Relaxed structures: amorphous SiO2/HfO2 with an oxide layer of 75% Gd and 25% P

Each slab has the added oxide between SiO2 below and HfO2 above. Learned potentials melted, quenched and relaxed it. DFT then relaxed only its middle, for up to 12 steps.

A slab (Gd6Hf24O110P2Si24), relaxed in r2SCAN:
166
Lattice="10.5 0 0 0 10.5 0 0 0 30" pbc="T T F"
O 8.882 0.385 5.224
O 0.942 1.291 5.318
O 0.524 9.231 5.447
O 6.196 0.616 5.537
O 3.593 0.827 5.452
O 0.556 6.672 5.679
Si 10.387 0.167 5.804
O 7.774 2.646 6.017
O 2.601 3.229 5.96
Si 7.65 1.052 6.07
Si 2.325 1.642 6.061
O 9.667 4.363 6.176
O 2.803 8.039 6.184
Si 1.197 8.036 6.3
Si 4.857 0.524 6.435
O 7.023 5.058 6.44
O 5.389 7.23 6.367
Si 0.125 5.529 6.745
Si 8.195 3.984 6.797
O 4.294 5.002 6.771
Si 5.708 5.776 7.028
Si 4.173 8.086 7.044
O 4.696 9.592 7.136
Si 2.924 4.26 7.175
O 10.269 0.291 7.415
O 1.544 5.079 7.405
O 7.701 0.554 7.622
O 2.305 1.253 7.664
O 4.858 1.587 7.693
O 9.619 6.216 7.839
O 0.794 8.129 7.897
O 8.791 8.791 8.319
Si 8.999 10.402 8.325
O 8.339 3.732 8.393
O 3.883 7.493 8.538
Si 3.509 1.893 8.57
O 3.242 3.494 8.58
O 5.988 5.991 8.616
Si 9.894 7.629 8.575
Si 4.848 6.651 9.578
O 9.15 0.403 9.878
O 3.497 1.294 10.035
Si 8.17 3.728 9.989
O 10.182 7.565 10.171
O 7.295 2.284 10.409
O 4.228 5.492 10.46
O 5.578 7.804 10.491
O 9.564 3.037 10.558
O 7.347 4.825 10.753
Si 8.765 1.629 10.858
Gd 5.391 3.806 11.185
Si 3.606 0.81 11.592
O 4.227 9.799 11.605
Si 10.159 8.021 11.719
Si 5.012 8.444 11.833
O 8.499 7.984 12.039
O 4.662 1.849 12.209
O 0.191 9.398 12.272
O 2.272 0.856 12.458
O 8.842 1.339 12.453
O 0.316 6.83 12.597
O 4.151 7.312 12.607
O 6.315 8.767 12.834
O 5.429 4.065 13.288
P 7.639 8.139 13.273
Si 8.101 1.915 13.808
Gd 0.909 0.152 13.914
O 6.714 1.076 14.017
O 0.649 4.758 14.011
O 7.45 6.787 13.985
O 7.954 3.488 14.098
Si 0.738 6.36 14.067
Si 3.842 7.082 14.168
Gd 4.676 2.132 14.429
O 8.278 9.018 14.37
O 2.305 6.67 14.453
O 0.55 2.23 14.618
Hf 6.503 4.879 14.672
O 4.083 8.641 14.711
Si 1.329 3.604 14.909
O 2.939 3.573 14.872
O 4.795 6.1 14.972
O 8.886 1.226 15.08
O 3.183 0.424 15.176
O 10.339 7.035 15.258
O 1.8 9.017 15.604
P 3.256 9.505 15.705
Hf 7.209 0.032 15.809
Hf 8.412 7.361 16.02
O 5.653 3.766 16.103
O 5.502 0.844 16.253
O 7.691 5.612 16.31
O 0.888 3.81 16.475
O 6.896 8.61 16.509
Hf 9.984 2.303 16.587
O 0.322 0.452 16.745
Gd 3.553 4.592 16.83
O 3.833 9.202 17.098
O 8.256 0.762 17.352
Gd 1.153 7.854 17.425
O 5.074 6.036 17.716
O 9.473 7.672 17.705
O 8.944 3.542 17.896
O 3.317 2.57 18.005
O 2.288 6.099 17.977
Gd 6.815 4.565 18.071
Hf 4.841 1.164 18.16
Hf 5.338 7.908 18.299
Si 0.486 0.381 18.353
O 0.503 2.022 18.638
O 6.306 2.277 18.638
O 1.7 9.815 18.664
O 6.005 10.066 18.723
O 7.022 7.223 18.968
Hf 7.774 0.538 19.213
O 9.815 10.179 19.239
Hf 8.854 7.566 19.634
Hf 9.617 3.737 19.797
Hf 2.438 2.486 19.878
O 8.582 5.504 19.874
O 0.844 7.523 19.93
O 4 7.507 19.866
O 3.894 0.954 19.99
O 1.072 4.254 20.043
Hf 2.361 5.929 19.957
O 3.654 4.269 20.064
O 8.27 2.26 20.27
O 7.869 9.235 20.268
Hf 1.313 9.533 20.691
O 1.36 0.916 20.756
O 5.666 5.856 21.347
O 5.627 2.412 21.418
O 5.483 9.398 21.514
O 9.057 4.075 21.834
O 9.025 7.511 21.772
O 8.986 0.485 21.937
Hf 4.643 0.693 21.908
O 3.151 2.485 21.934
Hf 4.638 4.129 21.93
O 3.116 5.986 21.93
Hf 4.659 7.609 21.898
O 2.943 9.266 21.859
Hf 7.532 2.371 22.206
Hf 7.532 5.874 22.205
Hf 7.532 9.372 22.209
O 6.642 0.621 22.831
O 6.644 4.122 22.823
O 6.642 7.622 22.832
O 0.618 2.362 22.862
O 0.617 5.867 22.865
O 0.616 9.366 22.873
Hf 10.054 0.62 23.578
Hf 10.056 4.12 23.565
Hf 10.054 7.62 23.574
O 3.695 0.618 23.751
Hf 2.368 2.367 23.798
O 3.697 4.122 23.75
Hf 2.369 5.868 23.8
O 3.699 7.62 23.762
Hf 2.369 9.365 23.804
O 8.84 2.369 23.925
O 8.838 5.864 23.921
O 8.838 9.366 23.931
O 1.329 0.62 24.647
O 1.329 4.115 24.638
O 1.328 7.614 24.645

A slab (Gd6Hf24O110P2Si24), relaxed in r2SCAN:
166
Lattice="10.5 0 0 0 10.5 0 0 0 30" pbc="T T F"
O 8.595 2.858 5.472
O 0.786 3.398 5.648
O 10.207 0.818 5.737
O 5.875 2.416 5.793
O 2.65 5.409 5.811
O 3.262 2.797 5.947
O 3.583 8.041 6.02
O 1.741 9.798 6.013
Si 10.053 2.413 6.074
O 4.184 0.282 6.232
Si 7.246 3.088 6.373
Si 2.167 3.931 6.352
O 9.866 8.601 6.431
Si 4.482 1.883 6.478
Si 0.245 10.005 6.547
O 5.073 6.066 6.585
Si 3.532 6.531 6.624
O 7.477 7.368 6.622
Si 3.209 9.513 6.608
O 7.181 4.684 6.656
Si 6.567 6.095 7.159
Si 8.673 8.107 7.455
O 10.048 2.59 7.684
O 7.49 2.323 7.782
O 2.063 4.099 7.986
O 4.572 2.184 8.067
O 2.935 6.519 8.145
O 0.291 10.341 8.137
O 3.147 9.309 8.21
O 8.343 9.506 8.249
Si 8.811 2.454 8.704
O 8.938 7.068 8.724
O 6.499 6.269 8.78
O 5.495 10.361 9.023
Si 2.335 5.307 9.057
Si 9.527 10.202 9.146
Si 4.961 1.388 9.404
Si 4.017 9.773 9.484
O 8.987 1.134 9.635
O 8.757 3.694 9.665
Si 7.708 6.76 9.752
O 3.691 4.884 9.952
O 3.583 0.749 10.106
O 1.216 5.609 10.18
O 10.048 9.3 10.338
O 5.889 2.228 10.396
O 4.097 8.621 10.597
O 7.315 8.031 10.692
O 8.022 5.696 10.887
Si 8.677 4.259 11.156
Si 3.976 5.136 11.508
O 10.127 4.426 11.797
O 0.153 7.193 11.842
Si 10.284 8.757 11.805
Si 6.054 2.764 11.919
Si 0.823 5.603 11.941
O 7.553 3.45 12.044
O 4.805 6.506 11.974
Si 4.556 8.114 12.047
O 5.012 4.032 12.104
O 2.547 5.297 12.279
Si 7.444 8.158 12.319
O 0.986 9.643 12.464
O 8.855 8.983 12.626
O 5.925 8.794 12.666
O 5.733 1.7 13.055
O 3.295 8.329 13.064
O 7.661 6.871 13.245
O 0.671 5.655 13.66
Si 1.976 9.162 13.652
Gd 6.451 5.223 14.192
O 2.686 10.412 14.432
Gd 2.662 6.285 14.573
Gd 9.643 6.989 14.619
O 1.198 8.171 14.622
Gd 5.134 0.803 14.922
O 7.683 3.513 14.869
O 4.43 4.982 14.872
O 7.522 1.144 15.647
O 7.569 6.089 15.817
Si 2.21 0.414 15.977
O 3.196 1.695 16.022
P 7.251 2.635 16.003
O 3.983 7.683 15.955
O 8.699 8.549 15.985
O 5.675 2.608 16.12
O 0.652 0.443 16.235
O 2.225 5.495 16.524
O 5.332 9.707 16.609
Gd 3.749 3.83 16.66
O 10.162 6.362 16.903
P 4.133 8.791 16.931
O 2.83 9.68 16.931
Gd 9.051 10.46 16.868
Hf 8.31 7.029 17.327
O 7.709 3.047 17.388
Hf 1.189 5.812 18.147
O 4.361 8.386 18.422
O 2.37 3.881 18.462
O 4.999 4.074 18.529
O 9.655 8.606 18.518
O 7.434 0.698 18.592
O 7.145 8.145 18.589
O 1.733 7.783 18.691
O 2.087 0.842 18.826
O 4.9 0.935 18.789
O 10.107 0.896 18.766
O 10.406 4.267 18.786
Hf 6.195 2.518 18.92
Hf 0.953 9.601 19.12
Hf 6.119 9.709 19.122
Hf 1.032 2.541 19.239
O 8.144 6.011 19.207
O 2.349 5.87 20.012
O 7.739 2.824 20.141
Hf 3.707 4.347 20.169
Hf 9.043 4.55 20.197
Hf 3.338 7.648 20.211
Hf 8.725 7.968 20.193
Hf 3.527 0.829 20.289
Hf 8.745 0.93 20.255
O 2.409 9.509 20.499
O 2.452 2.622 20.626
O 7.61 9.684 20.57
O 5.008 2.621 20.687
O 10.168 2.59 20.743
O 4.739 6.162 20.677
O 4.895 9.627 20.709
O 10.174 9.626 20.723
O 10.026 6.27 20.764
O 3.715 0.891 22.348
O 8.965 0.897 22.341
O 3.711 4.394 22.345
O 8.96 4.396 22.343
O 3.713 7.895 22.348
O 8.963 7.888 22.345
O 0.99 0.89 22.544
O 6.242 0.891 22.534
O 0.988 4.391 22.548
O 6.238 4.391 22.535
O 0.99 7.885 22.546
O 6.24 7.892 22.536
Hf 5.124 2.64 22.826
Hf 10.376 2.64 22.829
Hf 5.124 6.141 22.825
Hf 10.374 6.138 22.835
Hf 5.124 9.641 22.829
Hf 10.377 9.638 22.828
Hf 2.461 0.888 23.933
Hf 7.712 0.891 23.925
Hf 2.462 4.389 23.934
Hf 7.708 4.39 23.926
Hf 2.462 7.887 23.935
Hf 7.709 7.89 23.927
O 3.755 2.64 24.299
O 9.003 2.643 24.298
O 3.758 6.141 24.302
O 9.003 6.14 24.306
O 3.755 9.643 24.305
O 9.003 9.644 24.295
O 1.313 2.639 24.36
O 6.561 2.641 24.352
O 1.315 6.138 24.366
O 6.562 6.141 24.351
O 1.313 9.637 24.358
O 6.563 9.641 24.353

A slab (Gd6Hf24O110P2Si24), relaxed in r2SCAN:
166
Lattice="10.5 0 0 0 10.5 0 0 0 30" pbc="T T F"
O 2.804 2.815 5.485
O 8.186 3.61 5.466
O 5.684 2.677 5.633
O 4.209 0.537 5.696
O 9.304 6.249 5.723
O 0.268 4.088 5.806
O 7.726 0.898 5.85
O 0.856 7.983 5.908
Si 4.201 2.12 6.058
Si 7.235 2.443 6.141
Si 9.264 4.665 6.14
O 8.827 8.846 6.149
O 6.186 9.282 6.129
O 3.549 8.567 6.216
Si 1.425 3.113 6.377
Si 9.853 7.605 6.459
Si 4.667 9.713 6.517
Si 7.643 9.903 6.542
O 0.707 1.694 6.771
Si 2.077 8.446 6.891
O 1.689 9.894 7.496
O 4.124 2.274 7.664
O 8.797 4.752 7.694
O 7.365 2.613 7.763
O 1.978 3.761 7.762
Si 0.971 0.713 8.053
O 2.145 7.383 8.124
O 10.065 7.369 8.085
O 4.688 10.034 8.105
O 7.71 10.076 8.153
Si 2.926 2.761 8.631
Si 7.881 3.848 8.681
O 10.11 0.345 8.816
O 1.993 1.491 9.061
Si 0.854 7.152 9.089
O 6.577 4.638 9.221
Si 8.572 0.049 9.396
O 0.824 5.494 9.373
Si 5.675 0.12 9.524
O 3.492 3.692 9.777
O 7.225 0.921 9.905
O 8.785 3.457 9.982
O 6.978 6.991 10.193
O 8.638 9.202 10.307
O 4.754 1.133 10.426
O 5.925 9.264 10.387
Si 6.426 5.525 10.573
O 0.868 7.391 10.734
Si 7.263 8.444 10.8
Si 0.911 5.688 10.981
O 4.904 5.45 11.112
Si 3.677 4.379 11.212
Si 8.8 4.076 11.503
O 2.301 5.146 11.635
O 7.459 4.968 11.69
O 10.147 4.979 11.731
Si 4.709 1.633 12.004
O 4.054 3.11 12.144
O 7.538 8.328 12.396
O 8.664 2.897 12.584
O 8.373 0.352 12.705
O 3.705 0.541 12.71
O 6.168 1.696 12.723
Si 7.721 1.749 13.254
Si 8.442 9.354 13.282
O 9.997 8.964 13.483
Si 3.411 10.047 13.934
O 4.172 8.625 13.979
O 1.855 9.999 14.407
Si 0.569 8.946 14.73
O 7.668 9.301 14.723
O 4.254 5.707 14.779
O 7.892 1.817 14.858
O 1.213 7.511 14.918
O 4.116 2.671 15.038
O 4.532 0.195 15.112
O 6.589 4.441 15.112
Hf 5.709 8.784 15.338
O 6.395 6.869 15.44
P 5.586 5.494 15.469
P 4.418 1.518 15.964
O 10.16 9.254 16.07
Gd 2.806 7.083 16.235
Gd 8.483 0.278 16.47
Gd 8.191 3.52 16.561
Gd 8.499 7.397 16.61
O 5.733 1.707 16.73
O 9.167 5.411 16.665
O 9.945 1.95 16.808
Gd 3.133 3.722 16.81
O 4.466 8.532 16.807
O 5.096 5.247 16.94
O 1.789 5.292 16.856
O 3.275 1.407 16.961
O 6.887 9.157 17.048
O 7.445 0.99 18.39
Gd 0.284 5.408 18.441
O 6.969 6.9 18.442
O 1.775 7.614 18.381
O 6.874 3.7 18.519
Hf 0.126 1.84 18.636
O 9.59 7.433 18.598
Hf 5.6 8.655 18.59
O 9.62 10.44 18.615
O 4.348 3.634 18.74
O 9.464 3.575 18.685
O 1.683 3.148 18.781
O 4.399 6.991 18.801
O 4.8 0.046 18.879
Hf 5.695 1.896 18.905
Hf 5.645 5.357 18.998
O 1.585 0.336 19.08
Hf 0.478 8.996 19.155
O 7.125 8.971 19.994
Hf 8.199 0.213 20.124
O 1.854 5.445 20.138
Hf 8.248 7.135 20.148
Hf 8.179 3.685 20.207
Hf 2.976 3.768 20.222
Hf 2.922 7.15 20.159
Hf 3.215 10.47 20.194
O 6.91 1.948 20.546
O 7.025 5.399 20.467
O 9.612 1.828 20.56
O 4.007 1.866 20.579
O 9.507 5.437 20.591
O 1.848 8.846 20.609
O 4.361 8.784 20.602
O 4.332 5.308 20.664
O 9.59 8.874 20.686
O 3.136 0.124 22.282
O 8.387 0.118 22.282
O 3.133 3.613 22.278
O 8.383 3.621 22.281
O 3.138 7.119 22.277
O 8.386 7.118 22.283
O 0.413 0.118 22.48
O 5.666 0.119 22.473
O 0.411 3.619 22.478
O 5.662 3.616 22.475
O 0.414 7.117 22.471
O 5.664 7.119 22.479
Hf 4.547 1.867 22.765
Hf 9.799 1.867 22.766
Hf 4.551 5.367 22.761
Hf 9.797 5.368 22.766
Hf 4.552 8.869 22.763
Hf 9.8 8.867 22.766
Hf 1.885 0.117 23.867
Hf 7.135 0.118 23.865
Hf 1.885 3.616 23.865
Hf 7.132 3.617 23.866
Hf 1.886 7.116 23.861
Hf 7.136 7.117 23.869
O 3.178 1.869 24.241
O 8.427 1.87 24.236
O 3.18 5.367 24.231
O 8.429 5.369 24.241
O 3.18 8.869 24.233
O 8.43 8.867 24.239
O 0.737 1.868 24.293
O 5.986 1.867 24.292
O 0.739 5.37 24.291
O 5.987 5.367 24.29
O 0.739 8.865 24.292
O 5.988 8.871 24.293

A slab (Gd6Hf24O110P2Si24), relaxed in r2SCAN:
166
Lattice="10.5 0 0 0 10.5 0 0 0 29" pbc="T T F"
O 7.322 1.73 5.017
O 6.641 9.567 5.097
O 9.236 10.458 5.126
O 0.609 8.67 5.242
O 7.77 4.581 5.335
O 7.495 7.1 5.283
O 1.306 0.767 5.486
O 10.034 6.24 5.549
Si 7.697 0.242 5.569
O 2.22 6.694 5.743
O 4.83 7.526 5.685
Si 6.352 8.117 5.829
Si 0.179 10.134 5.78
Si 7.357 3.101 5.924
Si 8.454 5.959 5.925
O 3.028 2.708 5.956
O 4.219 4.967 6.045
Si 0.727 7.261 6.043
Si 3.73 6.478 6.309
O 5.844 3.1 6.541
Si 1.938 1.7 6.658
Si 4.263 3.494 6.712
O 8.655 2.882 6.852
O 7.672 0.173 7.204
O 6.643 8.289 7.412
O 0.143 10.117 7.411
O 0.671 2.4 7.459
O 8.443 6.073 7.558
O 0.541 7.594 7.643
O 2.887 0.908 7.744
O 3.634 6.554 7.907
Si 9.725 2.888 8.04
Si 7.491 9.409 8.213
O 3.903 3.24 8.304
Si 0.024 8.908 8.491
O 10.012 4.357 8.674
O 8.915 8.874 8.773
Si 3.36 1.845 8.979
Si 8.805 5.414 9.004
O 9.068 2.075 9.276
Si 3.717 7.088 9.437
O 6.53 9.853 9.432
O 7.643 4.353 9.523
O 6.481 1.967 9.627
O 3.512 8.725 9.607
O 2.07 2.301 9.82
O 4.277 0.905 9.902
O 0.834 9.144 9.851
Si 7.795 2.797 10.044
O 9.411 6.377 10.11
Si 5.844 0.601 10.195
O 4.95 6.599 10.354
O 2.258 6.896 10.371
Si 2.169 8.588 10.539
Gd 0.482 5.436 11.334
Si 1.839 2.624 11.371
O 0.341 3.212 11.542
O 7.929 2.619 11.615
O 2.87 3.846 11.732
O 5.987 0.264 11.766
Si 5.295 6.736 11.977
O 2.141 1.235 12.121
O 2.162 9.112 12.061
O 6.732 6.08 12.319
O 5.316 8.29 12.429
O 9.231 5.119 12.657
O 4.155 5.923 12.761
Si 5.495 9.818 12.99
Si 2.498 10.439 12.97
Si 3.079 4.754 13.12
Gd 9.208 2.96 13.166
O 1.586 5.37 13.366
Si 7.91 5.724 13.357
O 4.012 10.359 13.427
O 0.799 2.535 14.071
O 8.4 6.994 14.228
O 1.53 0.094 14.315
O 6.459 9.999 14.256
O 9.602 0.749 14.407
O 3.477 3.848 14.378
O 7.489 4.44 14.354
P 0.515 1.192 14.763
O 0.961 7.788 15.486
Gd 1.72 4.047 15.647
O 3.388 8.54 15.683
Hf 9.483 7.143 15.83
Gd 7.507 0.359 15.859
O 2.881 6.065 15.852
P 2.35 7.5 16.026
O 0.758 1.57 16.228
O 6.027 2.258 16.225
O 8.743 2.477 16.167
Hf 7.354 3.857 16.268
O 0.026 5.442 16.265
O 8.835 8.99 16.51
O 8.158 5.754 16.795
O 3.273 3.573 17.602
O 2.377 7.551 17.624
O 5.936 0.123 17.697
Hf 4.741 2.161 17.797
O 5.925 4.179 17.82
Gd 4.17 5.648 17.797
Gd 4.16 9.177 17.768
O 3.347 0.724 17.936
Hf 10 2.004 17.888
O 5.557 7.385 17.886
O 0.622 3.728 17.95
O 10.258 7.339 18.091
O 0.526 0.199 18.2
Hf 9.692 5.292 18.182
O 8.497 0.665 18.378
Hf 9.595 9.288 18.369
O 8.53 3.515 18.477
O 7.957 8.899 19.431
Hf 6.821 0.15 19.459
O 2.728 5.655 19.451
O 8.029 5.832 19.456
Hf 6.654 7.337 19.506
Hf 1.471 7.378 19.492
Hf 2.002 0.483 19.556
O 5.93 2.116 19.625
Hf 1.887 3.786 19.553
Hf 6.923 4.128 19.559
O 2.725 9.088 19.575
O 0.364 2.116 19.904
O 3.018 2.214 19.93
O 0.274 5.54 19.956
O 5.513 5.597 19.992
O 5.511 9.138 19.973
O 0.195 8.942 20.06
O 1.438 0.344 21.615
O 6.687 0.344 21.605
O 1.436 3.842 21.612
O 6.685 3.846 21.605
O 1.438 7.347 21.611
O 6.686 7.343 21.603
O 4.159 0.347 21.797
O 9.412 0.344 21.805
O 4.155 3.844 21.797
O 9.41 3.846 21.805
O 4.16 7.345 21.805
O 9.408 7.348 21.799
Hf 0.027 2.095 22.096
Hf 5.275 2.096 22.084
Hf 0.023 5.598 22.09
Hf 5.273 5.594 22.086
Hf 0.028 9.095 22.095
Hf 5.276 9.097 22.084
Hf 2.694 0.344 23.196
Hf 7.939 0.343 23.191
Hf 2.689 3.843 23.194
Hf 7.936 3.844 23.191
Hf 2.689 7.344 23.195
Hf 7.936 7.344 23.19
O 1.395 2.096 23.572
O 3.839 2.095 23.613
O 6.643 2.097 23.558
O 9.084 2.095 23.617
O 1.391 5.599 23.563
O 3.834 5.591 23.615
O 6.639 5.595 23.562
O 9.082 5.597 23.614
O 1.397 9.094 23.57
O 3.84 9.098 23.614
O 6.644 9.096 23.559
O 9.085 9.092 23.618

A slab (Gd6Hf24O110P2Si24), relaxed in r2SCAN:
166
Lattice="10.5 0 0 0 10.5 0 0 0 29" pbc="T T F"
O 9.89 1.242 5.043
O 2.17 0.05 5.084
O 4.675 0.869 5.109
O 7.197 1.579 5.286
O 4.207 8.718 5.446
O 5.341 3.475 5.564
Si 0.76 0.581 5.737
Si 3.661 10.243 5.714
Si 5.706 1.906 5.829
O 4.379 6.017 5.823
O 2.787 3.875 5.926
Si 8.631 1.666 6.037
Si 4.265 4.461 6.278
Si 4.683 7.5 6.436
O 0.191 9.733 6.443
O 8.65 3.185 6.626
O 0.354 4.46 6.594
O 1.183 1.843 6.662
O 6.298 7.531 6.698
Si 1.56 3.396 6.873
O 8.454 5.859 7
Si 9.352 4.511 7.229
O 8.646 0.603 7.279
O 3.704 10.429 7.339
O 5.608 1.663 7.446
Si 7.62 7.162 7.585
O 8.622 8.437 7.582
Si 9.533 9.768 7.586
O 3.813 7.754 7.792
O 4.452 4.374 7.902
Si 4.726 0.668 8.369
O 2.054 3.38 8.418
O 9.582 4.357 8.825
Si 3.215 4.368 8.977
O 10.372 9.818 9.01
O 2.588 5.854 9.089
O 7.044 6.892 9.104
Si 3.259 7.308 9.218
O 5.803 10.293 9.213
O 3.766 1.297 9.505
O 2.107 8.348 9.616
Si 0.933 9.33 10.148
O 4.553 7.276 10.196
O 3.74 3.93 10.398
Si 9.693 4.506 10.407
Si 6.16 7.215 10.452
O 0.022 5.891 10.673
O 1.795 0.068 10.805
Si 5.985 10.123 10.814
Si 3.236 0.787 10.952
O 6.601 8.678 11.03
O 10.416 3.222 11.087
O 8.272 4.603 11.16
O 0.113 8.52 11.301
O 6.987 0.718 11.517
O 4.477 10.285 11.519
O 6.427 6.23 11.679
Si 3.398 3.646 11.946
Si 10.388 6.979 11.869
O 3.312 1.992 12.012
O 1.909 4.098 12.435
Si 7.771 5.601 12.351
O 8.888 6.809 12.484
Si 0.454 3.306 12.622
O 4.39 4.442 12.85
P 7.074 1.232 13.02
O 1.025 6.824 12.999
O 5.823 2.061 13.255
O 8.388 1.833 13.398
O 0.706 1.938 13.36
O 10.23 4.318 13.656
O 7.446 4.881 13.748
O 2.363 0.068 13.848
O 6.905 10.464 13.943
Gd 4.448 0.198 14.076
Gd 1.395 8.635 14.227
Gd 5.496 4.129 14.631
Gd 1.714 5.257 14.61
O 3.921 8.552 14.659
O 9.982 10.025 14.671
Hf 0.906 0.911 15.026
O 3.225 3.765 15.308
O 4.384 6.176 15.276
Gd 8.859 3.873 15.448
Hf 8.339 0.504 15.489
O 1.621 7.128 15.746
P 4.531 7.603 15.712
O 4.469 1.558 15.788
O 9.846 1.835 15.937
O 7.279 2.203 15.878
O 5.984 8.061 16.003
O 0.297 4.801 16.271
O 1.533 9.745 16.298
Si 3.367 2.597 16.374
O 6.682 4.766 16.46
O 1.897 1.949 16.611
O 7.334 10.218 17.047
O 3.864 7.947 17.119
Hf 1.663 8.171 17.443
Gd 6.082 1.794 17.703
O 4.11 3.1 17.748
Si 6.746 5.41 17.922
Hf 6.088 8.792 17.928
O 10.064 0.142 18.065
O 9.624 3.398 18.07
O 8.157 6.185 18.059
O 4.908 10.387 18.092
Hf 0.56 1.843 18.241
Hf 0.506 5.176 18.174
O 0.002 7.208 18.177
O 2.312 6.156 18.395
O 5.664 6.584 18.386
O 1.566 3.648 18.954
O 6.82 4.112 18.954
O 2.51 8.713 19.226
O 7.661 8.708 19.213
O 2.25 1.27 19.258
O 7.58 1.523 19.354
Hf 3.847 6.885 19.421
Hf 8.837 10.402 19.541
Hf 3.394 3.241 19.64
Hf 9.04 7.175 19.554
Hf 3.603 10.353 19.621
Hf 8.507 3.283 19.678
O 9.811 5.215 20.016
O 4.923 8.626 20.012
O 4.683 1.706 20.098
O 10.015 1.734 20.104
O 4.308 5.046 20.092
O 10.019 8.812 20.179
O 3.544 3.42 21.715
O 8.795 3.413 21.711
O 3.537 6.929 21.719
O 8.789 6.923 21.712
O 3.535 10.427 21.716
O 8.785 10.424 21.709
O 0.822 3.421 21.903
O 6.072 3.422 21.903
O 0.815 6.923 21.91
O 6.064 6.924 21.913
O 0.813 10.424 21.91
O 6.063 10.422 21.912
Hf 4.951 1.674 22.198
Hf 10.201 1.673 22.195
Hf 4.955 5.171 22.2
Hf 10.206 5.169 22.194
Hf 4.948 8.675 22.204
Hf 10.2 8.674 22.196
Hf 2.288 3.421 23.297
Hf 7.539 3.418 23.294
Hf 2.286 6.923 23.301
Hf 7.539 6.921 23.297
Hf 2.284 10.425 23.3
Hf 7.536 10.422 23.296
O 1.137 1.677 23.725
O 3.579 1.674 23.673
O 6.389 1.675 23.724
O 8.829 1.668 23.669
O 1.142 5.171 23.724
O 3.583 5.172 23.668
O 6.394 5.17 23.724
O 8.834 5.168 23.662
O 1.137 8.674 23.723
O 3.577 8.679 23.676
O 6.389 8.672 23.727
O 8.829 8.673 23.667
